Relaxed structures: P-3m1 TiSe2(0001) on I4/mmm Pa(110)

3 cells of TiSe2(0001) on 4 of Pa(110), with [01-10] along [001]; the film is strained by +4.0% and +3.6% in the plane and −1.9% along its normal. The learned potential PET-MAD placed the film on the substrate, for up to three pairs of terminations. DFT then relaxed up to 6 Å on each side of the interface, with the rest of the substrate held and the rest of the film rigid, and the same atoms of each slab alone.

The interface (20 Pa, 12 Se and 6 Ti atoms), relaxed in r2SCAN+rVV10:
38
Lattice="6.3606 0 0 3.1803 5.531 0 0 0 35.84" pbc="T T F"
Pa 1.591 2.764 6.612
Pa 4.772 2.764 6.612
Pa 3.182 5.53 6.612
Pa 6.362 5.53 6.612
Pa 3.181 2.76 9.375
Pa 6.362 2.76 9.375
Pa 4.771 5.526 9.375
Pa 7.952 5.526 9.375
Pa 0 0 12.137
Pa 3.18 0 12.137
Pa 1.59 2.766 12.137
Pa 4.771 2.766 12.137
Pa 1.588 0.014 14.892
Pa 3.166 2.767 14.897
Pa 6.368 2.761 14.898
Pa 7.95 5.508 14.886
Pa 4.778 2.757 17.512
Pa 1.633 2.757 17.68
Pa 6.369 5.496 17.739
Pa 6.354 0.014 17.757
Se 1.613 0.909 20.202
Se 7.972 4.555 20.205
Se 4.781 2.729 20.333
Ti 5.885 0.876 21.796
Ti 2.633 2.711 21.833
Ti 5.854 4.598 21.802
Se 3.742 0.887 23.223
Se 6.886 2.734 23.24
Se 3.729 4.566 23.224
Se 1.596 0.882 26.242
Se 4.776 2.726 26.242
Se 7.957 4.57 26.242
Ti 5.834 0.869 27.713
Ti 2.654 2.713 27.713
Ti 5.834 4.557 27.713
Se 3.713 0.882 29.179
Se 6.894 2.725 29.179
Se 3.713 4.569 29.179

The strained slab of P-3m1 TiSe2(0001) alone (12 Se and 6 Ti atoms), relaxed in r2SCAN+rVV10:
18
Lattice="6.3606 0 0 3.1803 5.531 0 0 0 22.4" pbc="T T F"
Se 2.008 0.109 6.684
Se 5.19 1.953 6.684
Se 8.368 3.798 6.684
Ti 3.069 1.934 8.143
Ti 6.248 0.093 8.155
Ti 6.251 3.78 8.152
Se 4.128 0.108 9.615
Se 7.309 1.952 9.615
Se 4.128 3.795 9.614
Se 2.006 0.102 12.667
Se 5.186 1.946 12.667
Se 8.367 3.79 12.667
Ti 6.244 0.089 14.137
Ti 3.064 1.933 14.137
Ti 6.244 3.777 14.137
Se 4.123 0.102 15.604
Se 7.304 1.945 15.604
Se 4.123 3.789 15.604
